Relaxed structures: amorphous SiO2/HfO2 with an oxide layer of 75% Mo and 25% Y

Each slab has the added oxide between SiO2 below and HfO2 above. Learned potentials melted, quenched and relaxed it. DFT then relaxed only its middle, for up to 12 steps.

A slab (Hf24Mo6O117Si24Y2), relaxed in r2SCAN:
173
Lattice="10.5 0 0 0 10.5 0 0 0 31" pbc="T T F"
O 7.487 4.775 5.459
O 4.785 4.361 5.568
O 6.222 2.207 5.731
O 2.153 3.563 5.928
O 9.976 4.324 5.892
O 9.567 6.902 5.924
Si 6.265 3.812 6.017
O 1.538 8.068 6.144
O 0.274 1.742 6.218
Si 8.825 5.439 6.222
O 9.984 9.557 6.313
O 6.051 10.086 6.291
O 8.296 1.01 6.385
Si 0.625 3.317 6.462
Si 3.409 4.463 6.451
O 2.889 5.972 6.473
O 4.306 8.141 6.548
Si 6.728 1.001 6.715
Si 10.488 8.053 6.662
Si 9.77 0.587 6.805
Si 2.859 7.511 6.912
Si 5.507 8.925 7.294
O 6.395 3.799 7.638
O 8.242 5.737 7.708
O 6.797 7.999 7.732
O 0.604 3.731 8.016
O 3.838 4.085 7.985
O 6.477 1.127 8.343
O 0.049 7.833 8.314
O 9.853 0.628 8.412
Si 7.15 6.618 8.525
O 2.609 7.785 8.496
Si 5.287 4.387 8.647
O 4.895 9.647 8.612
O 5.663 5.964 8.713
Si 1.273 8.23 9.306
Si 5.656 0.323 9.486
Si 0.61 3.554 9.615
O 1.148 9.802 9.759
Si 0.022 0.496 9.861
O 7.905 6.451 10.014
O 1.997 4.218 10.076
O 9.842 4.431 10.091
O 0.582 2.001 10.15
O 4.858 3.948 10.152
O 4.519 1.148 10.28
O 1.3 7.252 10.573
O 6.777 10.453 10.606
Si 3.392 4.199 10.878
Si 8.666 5.24 10.858
O 9.419 0.04 10.96
O 7.543 4.079 11.182
O 3.479 5.715 11.458
Si 7.979 0.22 11.691
Si 2.424 6.93 11.694
Si 4.292 1.674 11.816
O 3.24 2.908 11.858
O 3.291 8.296 11.875
O 9.402 5.8 12.219
O 8.017 1.729 12.346
O 5.639 2.36 12.394
Si 7.085 3.091 12.405
O 3.726 0.393 12.646
O 7.738 9.523 12.778
O 1.488 6.45 12.907
Si 3.712 9.319 13.066
O 6.902 6.946 13.254
O 5.223 8.978 13.517
Si 6.763 8.532 13.618
O 7.11 4.154 13.659
Mo 10.423 5.984 13.848
O 2.629 8.977 14.228
Si 7.22 5.674 14.271
O 0.483 4.522 14.423
O 10.488 10.113 14.526
O 8.75 5.934 14.75
O 0.451 7.413 14.959
O 7.173 8.746 15.203
Mo 1.098 9.184 15.361
O 6.232 5.897 15.523
O 3.381 5.278 16.12
O 2.275 0.086 16.151
Mo 4.952 5.346 16.893
O 5.489 3.762 16.977
Mo 6.964 8.373 17
O 0.477 8.927 17.055
O 2.685 2.671 17.377
O 5.507 7.49 17.392
O 8.422 7.51 17.605
Mo 2.49 0.963 17.729
O 10.474 3.622 17.746
O 6.987 9.844 17.85
Y 2.038 4.697 17.986
O 8.051 2.061 18.235
O 3.911 0.31 18.502
O 0.968 0.594 18.521
O 4.185 5.525 18.576
O 0.755 6.39 18.637
Hf 10.088 7.968 18.64
O 8.001 4.775 18.693
Mo 9.079 3.349 18.78
O 9.8 9.473 20.045
Y 7.553 0.598 20.179
O 9.647 1.896 20.171
O 2.198 4.371 20.188
O 2.482 1.716 20.339
O 5.747 1.774 20.291
O 6.067 6.959 20.34
O 9.411 6.957 20.322
O 5.829 9.695 20.4
O 9.586 4.374 20.479
O 2.413 9.68 20.51
O 5.985 4.484 20.562
O 2.535 6.852 20.566
Hf 0.808 0.531 20.691
Hf 4.205 0.495 20.722
Hf 7.658 5.711 20.742
Hf 4.352 5.843 20.71
Hf 0.762 5.83 20.809
O 7.726 2.021 21.934
Hf 5.928 3.025 21.914
Hf 2.456 3.13 21.886
Hf 6.046 8.415 21.905
Hf 9.469 3.035 22.02
Hf 2.534 8.342 21.98
Hf 9.426 8.443 21.955
O 0.729 1.975 22.18
O 4.159 1.976 22.221
O 7.761 7.216 22.178
O 0.676 7.303 22.18
O 4.339 7.276 22.178
O 7.819 9.77 22.243
O 4.082 4.542 22.297
O 0.767 4.542 22.407
O 7.809 4.528 22.395
O 0.594 9.831 22.374
O 4.207 9.779 22.41
O 9.467 3.397 24.05
O 2.47 3.398 24.053
O 5.972 3.395 24.051
O 2.474 8.648 24.057
O 5.968 8.646 24.051
O 9.469 8.646 24.053
O 2.47 0.676 24.249
O 5.968 0.674 24.25
O 9.469 0.673 24.247
O 2.47 5.926 24.247
O 5.97 5.923 24.245
O 9.47 5.925 24.248
Hf 0.719 4.813 24.535
Hf 4.22 4.811 24.534
Hf 7.719 4.811 24.534
Hf 0.719 10.063 24.538
Hf 4.218 10.061 24.539
Hf 7.717 10.062 24.535
Hf 2.469 2.149 25.637
Hf 5.969 2.149 25.638
Hf 9.468 2.149 25.635
Hf 2.471 7.397 25.639
Hf 5.97 7.398 25.635
Hf 9.47 7.398 25.638
O 0.716 3.445 26.009
O 4.22 3.444 26.009
O 7.719 3.446 26.012
O 0.718 8.694 26.013
O 4.223 8.693 26.015
O 7.717 8.695 26.01
O 0.718 1.004 26.062
O 4.217 1.002 26.064
O 7.719 1.003 26.06
O 0.721 6.252 26.062
O 4.221 6.25 26.06
O 7.72 6.252 26.059

A slab (Hf24Mo6O117Si24Y2), relaxed in r2SCAN:
173
Lattice="10.5 0 0 0 10.5 0 0 0 31" pbc="T T F"
O 8.751 1.072 5.485
O 0.899 1.515 5.602
O 9.747 3.645 5.693
O 7.981 8.925 5.763
O 6.188 0.344 5.963
O 3.649 1.097 6.017
O 9.071 6.394 5.969
Si 9.928 2.061 6.073
Si 7.746 10.481 6.202
O 7.373 4.471 6.342
Si 8.949 4.845 6.474
Si 2.13 1.106 6.6
Si 8.864 7.868 6.644
O 10.311 8.581 6.723
Si 5.07 1.144 6.815
O 5.533 2.681 6.982
O 1.906 10.106 7.177
Si 6.373 3.944 7.492
O 9.815 1.931 7.702
O 2.064 2.247 7.734
O 8.029 0.079 7.808
O 5.334 5.141 7.833
Si 0.784 9.171 7.86
O 9.45 4.824 8.031
O 8.181 7.773 8.129
O 4.922 0.519 8.315
O 1.421 7.861 8.546
Si 9.256 0.728 8.641
O 7.304 3.575 8.786
O 10.433 10.126 8.872
O 3.167 4.187 8.982
Si 4.35 5.271 9.101
Si 2.384 2.801 9.197
O 3.718 6.763 9.181
Si 8.539 4.494 9.35
Si 7.896 7.462 9.687
Si 2.285 7.271 9.763
Si 4.682 0.918 9.856
O 7.952 5.875 9.912
O 3.339 1.804 10.015
O 1.018 2.908 9.986
O 8.824 1.11 10.134
O 5.17 4.931 10.432
O 5.928 1.768 10.464
O 6.525 7.88 10.485
O 9.096 8.228 10.46
O 9.29 3.87 10.642
O 1.333 6.193 10.589
O 4.444 10.105 10.741
O 2.379 8.207 11.134
Si 0.172 3.314 11.27
Si 9.054 1.013 11.729
Si 5.165 4.819 12.039
Si 1.416 7.141 11.974
O 10.348 1.939 12.145
Si 6.228 1.998 12.053
Si 6.326 7.701 12.125
Si 9.2 8.473 12.055
O 0.994 4.213 12.279
O 9.439 10.062 12.322
O 7.744 1.58 12.431
Si 4.446 10.119 12.377
O 6.086 3.555 12.451
O 3.668 4.463 12.546
O 5.777 6.231 12.555
O 0.036 7.732 12.556
O 7.833 7.944 12.737
O 5.314 8.792 12.746
O 5.237 0.992 12.827
O 3.011 10.265 13.051
Si 2.22 4.733 13.226
O 2.083 6.361 13.214
Y 1.627 0.752 14.214
O 1.996 3.978 14.599
O 1.426 9.368 15.207
O 5.203 4.182 15.448
O 5.88 0.805 15.513
O 3.19 1.69 15.54
O 8.436 6.001 15.546
O 3.487 7.819 15.933
O 0.511 1.445 16.146
O 0.811 6.772 16.068
Mo 4.589 1.134 16.524
Mo 1.696 8.134 16.509
O 6.251 8.568 16.518
Y 1.531 3.539 16.607
O 10.031 4.257 17.112
Mo 5.152 4.362 17.108
Mo 8.636 5.384 17.099
Mo 4.832 8.057 17.248
O 4.087 10.073 17.18
O 3.399 4.401 17.429
O 7.078 4.459 17.501
O 5.23 6.248 17.497
O 0.489 9.525 17.502
O 5.226 2.439 17.738
Mo 0.388 0.758 17.869
O 1.877 1.888 18.214
O 8.95 6.734 18.207
O 2.293 7.738 18.23
O 9.285 1.338 18.281
O 4.872 8.46 18.994
O 0.641 0.445 19.872
O 7.309 3.14 20.033
O 3.866 3.239 20.041
O 0.378 5.764 20.032
O 3.903 0.698 20.082
O 7.258 0.665 20.132
O 7.279 5.849 20.113
O 3.865 6.158 20.142
O 0.262 8.293 20.067
O 7.42 8.346 20.077
O 0.303 2.976 20.154
Hf 1.935 7.071 20.186
Hf 9.08 7.162 20.338
Hf 2.175 2.011 20.364
Hf 5.581 2.013 20.41
Hf 8.963 1.991 20.357
Hf 5.734 7.143 20.377
O 2.329 8.68 21.394
Hf 0.384 9.736 21.52
Hf 7.369 9.77 21.546
Hf 0.332 4.481 21.598
Hf 7.326 4.526 21.614
Hf 3.826 4.644 21.575
Hf 3.88 9.947 21.634
O 5.487 8.694 21.671
O 2.127 3.447 21.832
O 9.122 8.683 21.847
O 9.206 0.686 21.916
O 5.569 3.436 21.858
O 9.038 3.409 21.859
O 2.092 0.7 22.03
O 9.109 5.943 22.011
O 2.061 5.966 22.017
O 5.587 0.749 22.067
O 5.604 5.962 22.072
O 0.36 4.82 23.709
O 3.852 4.813 23.707
O 7.353 4.814 23.704
O 0.352 10.069 23.704
O 3.853 10.065 23.702
O 7.357 10.063 23.703
O 0.355 2.097 23.895
O 3.854 2.09 23.899
O 7.356 2.09 23.898
O 0.356 7.346 23.898
O 3.855 7.339 23.901
O 7.356 7.34 23.899
Hf 2.103 0.979 24.184
Hf 5.604 0.977 24.186
Hf 9.107 0.978 24.188
Hf 2.105 6.227 24.193
Hf 5.605 6.226 24.19
Hf 9.107 6.229 24.189
Hf 0.356 3.563 25.29
Hf 3.854 3.562 25.29
Hf 7.356 3.562 25.288
Hf 0.356 8.816 25.288
Hf 3.856 8.813 25.287
Hf 7.357 8.813 25.288
O 2.103 2.414 25.714
O 5.605 2.414 25.712
O 9.107 2.414 25.716
O 2.105 4.857 25.669
O 5.603 4.855 25.662
O 9.102 4.856 25.66
O 2.105 7.667 25.717
O 5.606 7.665 25.713
O 9.107 7.664 25.715
O 2.103 10.108 25.657
O 5.605 10.106 25.659
O 9.103 10.106 25.663

A slab (Hf24Mo6O117Si24Y2), relaxed in r2SCAN:
173
Lattice="10.5 0 0 0 10.5 0 0 0 31" pbc="T T F"
O 8.5 3.417 5.189
O 6.526 1.433 5.707
Si 7.221 2.867 6.108
O 3.839 0.305 6.277
O 5.876 3.805 6.321
Si 9.366 3.855 6.578
Si 5.399 0.698 6.673
O 9.153 5.465 6.731
O 0.466 3.497 6.798
O 6.089 9.77 6.941
O 1.533 9.385 7.128
Si 2.679 0.043 7.425
O 3.312 3.668 7.421
O 8.234 2.994 7.461
O 7.688 7.738 7.519
Si 4.943 3.433 7.632
O 1.906 1.447 7.657
Si 1.785 3.06 7.723
O 5.182 1.82 7.864
Si 8.811 6.591 7.851
O 10.291 7.312 8.044
Si 6.584 8.789 8.108
Si 1.046 8.331 8.307
O 5.242 8.067 8.731
O 5.672 4.279 8.812
O 2.461 7.602 8.75
O 3.459 9.999 8.771
O 8.081 5.749 9.049
O 1.367 3.552 9.22
O 7.314 9.8 9.157
Si 3.756 8.474 9.302
O 0.505 9.265 9.521
Si 7.011 4.691 9.665
O 7.671 3.257 10.041
Si 7.538 9.973 10.723
Si 1.692 3.448 10.807
O 3.918 8.239 10.882
O 3.082 2.626 10.98
Si 10.409 9.223 11.045
O 6.593 5.328 11.107
O 8.794 9.043 11.079
O 7.992 0.964 11.154
O 5.548 1.935 11.192
Si 7.136 2.304 11.219
O 6.111 9.693 11.363
O 1.908 4.911 11.499
O 0.529 2.654 11.625
O 0.282 0.085 11.815
O 0.404 7.949 11.914
Si 4.318 2.594 12.015
Si 4.968 8.746 12.012
O 4.786 4.086 12.477
Si 6.325 4.572 12.525
O 7.271 3.206 12.594
Si 0.274 1.437 12.679
O 5.965 7.666 12.751
O 8.63 6.989 12.973
Si 1.921 5.222 13.103
O 4.157 9.488 13.141
Si 10.208 7.282 13.233
O 3.879 1.912 13.422
O 9.389 1.714 13.506
O 0.504 5.896 13.498
Si 7.162 7.02 13.65
O 3.145 6.147 13.662
O 6.675 5.472 13.796
O 1.389 1.323 13.852
O 2.041 3.808 13.863
O 6.643 0.776 14.125
Si 2.562 2.35 14.29
O 10.296 8.24 14.532
Mo 7.964 1.764 14.719
Y 5.364 9.505 14.845
O 7.164 7.807 15.054
Si 3.321 6.668 15.198
O 7.436 3.264 15.405
O 2.169 7.802 15.367
O 4.717 7.376 15.569
O 2.886 2.391 15.876
O 8.448 0.886 16.139
O 3.005 5.435 16.227
O 3.89 10.384 16.169
Mo 0.604 8.132 16.299
O 9.901 9.509 16.7
O 6.577 9.592 16.812
O 10.459 6.66 16.932
Hf 6.378 7.175 16.933
O 7.703 5.744 17.037
Mo 3.973 1.393 17.077
O 5.698 1.777 17.056
Mo 8.228 9.735 17.505
O 5.199 5.613 17.617
Y 6.668 3.797 17.655
O 1.561 8.743 17.701
Mo 3.353 5.155 18.066
O 8.143 8.009 18.078
O 1.863 4.106 18.328
O 4.382 3.484 18.48
O 8.778 3.907 18.458
O 5.304 8.035 18.527
O 3.319 0.975 18.588
Hf 9.087 5.938 18.589
O 2.838 6.71 18.689
O 8.27 0.25 18.858
O 10.364 7.228 19.746
Hf 1.459 8.446 19.715
O 5.788 10.433 19.782
O 6.691 3.271 19.853
O 7.616 5.914 19.934
Mo 5.218 8.767 20.112
O 0.305 9.951 20.06
O 10.317 4.856 20.165
Hf 1.55 3.64 20.297
O 3.4 4.875 20.254
O 3.361 9.338 20.328
Hf 8.669 3.415 20.463
O 0.088 2.325 20.611
Hf 4.872 3.291 20.611
O 2.962 2.277 20.844
O 6.904 8.526 20.866
O 4.95 7.146 21.241
O 8.318 1.618 21.305
O 1.795 7.258 21.456
Hf 6.932 0.211 21.587
Hf 10.255 0.534 21.575
Hf 3.501 0.494 21.681
O 5.308 1.652 21.695
Hf 10.449 6.246 21.669
Hf 7.091 6.476 21.758
Hf 3.401 6.075 21.878
O 8.556 4.605 22.091
O 1.626 4.721 22.099
O 5.156 4.693 22.096
O 8.82 7.158 22.124
O 5.089 9.722 22.163
O 8.713 9.869 22.171
O 1.654 10.47 22.218
O 3.418 2.871 23.739
O 6.915 2.875 23.741
O 10.421 2.879 23.737
O 3.42 8.123 23.73
O 6.919 8.126 23.734
O 10.419 8.128 23.738
O 3.421 0.149 23.932
O 6.921 0.154 23.927
O 10.421 0.155 23.924
O 3.419 5.397 23.926
O 6.92 5.401 23.929
O 10.418 5.405 23.935
Hf 1.666 4.286 24.221
Hf 5.169 4.282 24.22
Hf 8.67 4.289 24.222
Hf 1.669 9.537 24.216
Hf 5.171 9.536 24.216
Hf 8.671 9.537 24.217
Hf 3.42 1.62 25.323
Hf 6.92 1.62 25.322
Hf 10.421 1.622 25.319
Hf 3.42 6.87 25.314
Hf 6.92 6.873 25.317
Hf 10.42 6.875 25.323
O 1.668 0.471 25.745
O 5.173 0.473 25.744
O 8.671 0.472 25.745
O 1.666 2.914 25.695
O 5.165 2.915 25.699
O 8.672 2.913 25.692
O 1.672 5.724 25.746
O 5.17 5.724 25.74
O 1.672 8.165 25.689
O 5.169 8.165 25.688
O 8.669 8.167 25.69
O 8.667 5.725 25.751

A slab (Hf24Mo6O117Si24Y2), relaxed in r2SCAN:
173
Lattice="10.5 0 0 0 10.5 0 0 0 30" pbc="T T F"
O 1.021 2.878 5.113
O 8.848 3.365 5.093
O 9.662 0.844 5.243
O 8.934 8.699 5.24
O 3.728 3.622 5.278
O 1.872 5.429 5.3
O 8.555 5.945 5.322
O 5.6 1.878 5.581
Si 10.038 2.383 5.633
O 6.349 4.383 5.574
Si 2.183 3.877 5.708
Si 7.954 4.515 5.839
O 3.03 7.819 5.927
Si 5.149 3.364 6.026
Si 9.135 7.288 6.042
Si 8.817 10.15 5.975
O 4.617 9.996 6.095
O 7.244 10.468 6.092
O 0.26 7.228 6.219
Si 1.817 6.752 6.255
Si 5.798 0.552 6.471
Si 4.233 8.568 6.762
O 5.679 7.827 6.957
O 10.024 2.492 7.26
O 2.139 3.711 7.329
O 8.223 7.359 7.4
O 8.171 4.303 7.454
O 9.385 9.998 7.476
O 4.959 3.397 7.654
O 2.187 6.271 7.766
O 5.723 0.973 8.053
Si 6.803 7.678 8.126
Si 9.48 3.697 8.202
O 0.044 4.913 8.305
O 3.749 8.803 8.276
O 1.15 9.013 8.273
Si 1.66 4.864 8.361
Si 5.417 2.363 8.824
Si 10.202 9.527 8.757
O 6.19 6.478 9.043
O 6.911 8.972 9.088
Si 2.476 8.861 9.236
O 0.099 0.461 9.478
O 9.326 2.896 9.606
O 6.663 2.974 9.713
O 9.345 8.703 9.844
O 4.199 2.175 9.894
O 1.903 4.569 9.912
O 2.363 7.504 10.119
Si 9.535 1.387 10.231
O 8.151 0.528 10.289
O 4.482 4.712 10.255
Si 7.903 9.394 10.319
O 2.756 10.034 10.333
Si 5.56 5.929 10.411
Si 4.205 3.295 11.068
Si 6.838 3.629 11.216
O 6.812 5.255 11.19
O 4.72 7.016 11.287
Si 1.788 4.528 11.525
Si 3.102 7.183 11.524
O 10.117 1.693 11.728
O 7.417 8.95 11.756
O 2.836 3.343 11.919
Si 3.259 9.992 11.876
O 5.513 3.107 12.021
O 8.161 3.303 12.05
O 0.29 4.236 12.056
O 2.35 5.907 12.154
O 4.753 10.348 12.244
Si 9.722 3.088 12.435
O 2.955 8.479 12.474
O 2.201 0.435 12.752
Y 6.356 9.621 13.442
O 7.275 1.016 14.007
O 9.592 2.945 14.053
Mo 2.114 0.282 14.579
O 8.079 8.356 14.656
Mo 7.983 2.399 14.858
O 6.861 3.644 15.017
O 1.417 9.2 15.034
O 3.704 0.369 15.16
O 1.754 4.795 15.195
O 1.112 1.532 15.31
O 5.863 9.149 15.834
O 10.287 7.122 16.041
Mo 8.833 8.13 16.197
O 8.45 1.861 16.468
O 3.397 8.326 16.746
Mo 1.432 4.747 16.844
O 9.707 9.583 16.796
O 10.431 3.797 17.047
Hf 1.265 8.421 16.964
Y 0.025 1.505 17.245
Mo 4.916 9.025 17.295
O 7.839 7.272 17.412
O 1.916 6.504 17.473
O 2.601 3.627 17.568
O 1.624 10.331 17.62
O 7.242 10.237 17.945
O 4.423 0.04 17.985
O 5.671 8.111 18.768
O 0.602 8.165 18.968
O 9.034 1.498 19.207
O 1.136 1.879 19.195
O 1.051 5.085 19.34
O 6.354 5.147 19.267
Hf 2.534 0.183 19.36
O 8.83 5.199 19.37
Mo 7.702 0.114 19.524
O 6.576 1.803 19.463
O 3.674 1.876 19.484
O 3.58 5.252 19.494
Hf 7.553 6.859 19.476
O 3.19 8.681 19.505
Hf 2.211 6.834 19.638
O 8.468 8.831 19.608
Hf 2.407 3.522 19.729
Hf 7.549 3.568 19.734
O 6.258 10.248 20.674
O 0.965 10.35 20.734
Hf 4.82 8.625 20.783
Hf 10.203 8.644 20.776
Hf 5.064 1.739 20.89
Hf 10.376 1.651 20.862
Hf 10.237 5.176 20.856
Hf 5.028 5.268 20.872
O 6.178 7.048 20.995
O 0.946 3.408 21.205
O 8.91 3.376 21.24
O 6.208 3.538 21.202
O 0.912 6.937 21.172
O 8.887 6.924 21.224
O 8.955 0.053 21.298
O 3.649 6.961 21.328
O 3.799 10.494 21.273
O 3.724 3.477 21.363
O 4.833 1.709 22.98
O 10.08 1.706 22.961
O 4.831 5.207 22.98
O 10.081 5.201 22.965
O 4.834 8.703 22.979
O 10.081 8.707 22.963
O 2.305 1.705 23.168
O 7.552 1.702 23.164
O 2.307 5.201 23.17
O 7.552 5.204 23.158
O 2.308 8.706 23.169
O 7.553 8.702 23.155
Hf 8.67 3.453 23.443
Hf 8.671 6.953 23.443
Hf 8.669 10.452 23.442
Hf 3.423 3.453 23.466
Hf 3.424 6.954 23.463
Hf 3.421 10.456 23.462
Hf 0.829 1.702 24.551
Hf 6.088 1.701 24.562
Hf 0.833 5.2 24.553
Hf 6.088 5.202 24.559
Hf 0.832 8.704 24.55
Hf 6.09 8.7 24.558
O 4.794 3.457 24.939
O 10.038 3.452 24.918
O 4.793 6.954 24.939
O 10.039 6.954 24.917
O 4.792 10.456 24.934
O 10.037 10.458 24.916
O 1.98 3.45 24.987
O 7.236 3.454 24.976
O 1.979 6.953 24.98
O 7.237 6.953 24.974
O 7.236 10.447 24.976
O 1.978 10.453 24.983

A slab (Hf24Mo6O117Si24Y2), relaxed in r2SCAN:
173
Lattice="10.5 0 0 0 10.5 0 0 0 31" pbc="T T F"
O 0.058 4.29 5.421
O 0.013 8.662 5.413
O 9.067 2.102 5.53
O 8.322 10.027 5.492
O 1.52 6.485 5.664
O 8.272 7.332 5.687
O 6.614 1.457 5.811
O 2.605 4.09 5.786
O 2.578 8.879 5.753
O 8.034 4.657 5.883
Si 9.26 3.594 6.09
Si 1.286 8.006 6.141
Si 9.034 8.709 6.063
Si 8.101 0.973 6.166
Si 1.323 4.971 6.161
O 4.821 10.1 6.176
O 4.25 2.17 6.27
O 4.728 7.453 6.307
O 4.949 4.838 6.609
Si 3.943 8.838 6.603
Si 5.319 1.043 6.666
Si 3.852 3.66 6.699
Si 8.076 6.075 6.69
Si 5.199 6.271 7.313
O 6.773 6.34 7.574
O 9.481 3.463 7.707
O 9.126 8.83 7.687
O 8.233 0.871 7.789
O 1.112 4.947 7.789
O 9.29 6.03 7.772
O 1.049 8.034 7.754
O 3.565 8.89 8.182
O 5.707 0.946 8.256
O 3.523 3.583 8.259
Si 10.117 4.784 8.411
Si 10.39 8.672 8.69
O 4.507 6.543 8.761
Si 7.152 0.854 9.008
O 1.491 1.993 9.035
O 0.375 10.088 9.312
Si 3.843 7.884 9.415
Si 2.752 2.938 9.473
O 10.014 7.689 9.904
Si 0.71 0.977 10.048
O 7.369 2.147 9.969
O 10.056 4.663 10
O 7.355 10.061 9.997
O 2.606 7.364 10.32
O 3.75 2.016 10.369
O 2.243 4.131 10.446
O 4.704 8.837 10.407
O 9.87 1.682 10.572
Si 8.432 2.065 11.198
O 1.677 0.765 11.348
Si 9.86 7.642 11.513
Si 9.699 4.653 11.579
Si 7.58 9.85 11.623
Si 3.1 1.463 11.754
O 8.559 3.536 11.884
Si 2.393 7.28 11.937
O 8.792 8.798 11.918
Si 2.111 4.226 12.05
O 9.29 6.172 11.956
Si 4.626 9.294 11.964
O 0.856 7.79 12.144
O 7.98 0.842 12.177
O 4.056 0.291 12.319
O 6.215 9.327 12.349
O 0.511 4.161 12.462
O 2.569 5.734 12.463
O 2.806 2.847 12.648
O 3.572 8.207 12.628
O 5.14 5.324 13.471
O 5.932 2.542 13.732
O 7.022 7.089 14.418
O 10.165 2.018 14.647
O 1.108 8.064 14.725
O 9.384 4.832 14.798
Mo 5.75 5.924 14.908
O 8.529 9.664 14.915
O 5.765 9.198 15.146
Mo 0.076 3.634 15.199
Mo 5.827 2.487 15.4
O 1.709 4.396 15.407
O 2.202 1.405 15.556
O 6.62 4.498 15.666
Mo 7.264 8.718 15.729
O 4.799 1.005 15.752
O 4.285 6.237 16.002
O 7.421 2.037 16.056
O 4.267 3.41 16.144
O 9.292 7.38 16.221
Mo 0.46 8.088 16.268
Y 9.229 0.781 16.424
O 0.41 9.831 16.771
Mo 3.255 1.548 16.871
O 10.056 3.431 16.927
Y 8.49 5.41 16.916
O 6.82 7.057 16.916
Hf 3.068 4.892 16.954
O 1.517 6.926 17.172
O 7.392 9.882 17.18
O 2.334 2.968 17.748
O 2.72 0.254 17.939
O 5.003 1.709 18.211
O 4.591 4.916 18.505
O 7.202 4.814 18.607
O 10.383 1.318 18.651
Hf 5.873 6.7 18.696
O 5.215 8.646 18.685
Hf 6.112 0.038 18.809
O 2.058 5.162 18.761
O 9.976 5.351 18.78
O 10.242 8.393 18.858
Hf 0.563 3.464 18.974
O 7.315 1.794 19.109
Hf 5.927 3.275 19.231
Hf 1.088 10.131 19.221
Hf 0.946 6.834 19.417
O 2.297 8.429 19.438
O 7.865 9.989 19.651
O 7.516 7.004 19.793
O 9.385 3.258 20.047
Hf 8.908 1.243 20.298
O 4.524 6.735 20.298
Hf 3.373 4.931 20.439
Hf 8.516 5.145 20.475
Hf 8.837 8.461 20.457
Hf 4 8.691 20.549
O 1.919 0.43 20.732
O 4.542 3.311 20.669
O 1.597 3.592 20.716
O 5.295 10.307 20.669
O 10.113 10.018 20.841
O 9.978 6.831 20.948
O 6.956 3.825 20.999
O 1.93 6.265 21.168
O 7.657 1.051 21.89
O 10.162 1.631 22.059
O 2.709 8.999 22.108
O 9.86 4.721 22.184
O 7.692 5.877 22.259
O 7.864 8.708 22.315
O 4.275 5.091 22.375
O 5.179 8.466 22.456
Hf 0.783 3.26 22.621
Hf 5.767 3.573 22.642
Hf 6.209 10.311 22.724
Hf 1.068 10.415 22.656
O 5.072 1.651 22.797
Hf 0.675 6.522 22.878
O 0.217 8.491 22.993
O 2.095 1.811 23.148
Hf 6.346 6.995 23.404
Hf 8.766 1.496 23.567
O 1.711 4.717 23.627
O 7.4 2.991 23.688
Hf 8.555 4.804 23.784
Hf 3.554 8.631 23.859
Hf 8.939 8.775 24.025
O 6.277 5.067 24.09
O 2.258 7.045 24.085
O 10.087 0.047 24.177
Hf 3.681 1.402 24.23
O 9.863 3.185 24.209
Hf 3.565 5.304 24.19
O 7.589 10.453 24.232
O 9.638 6.464 24.27
O 4.873 10.212 24.35
O 2.36 10.194 24.389
O 4.643 7.017 24.623
O 4.012 3.352 24.704
O 7.405 7.753 24.797
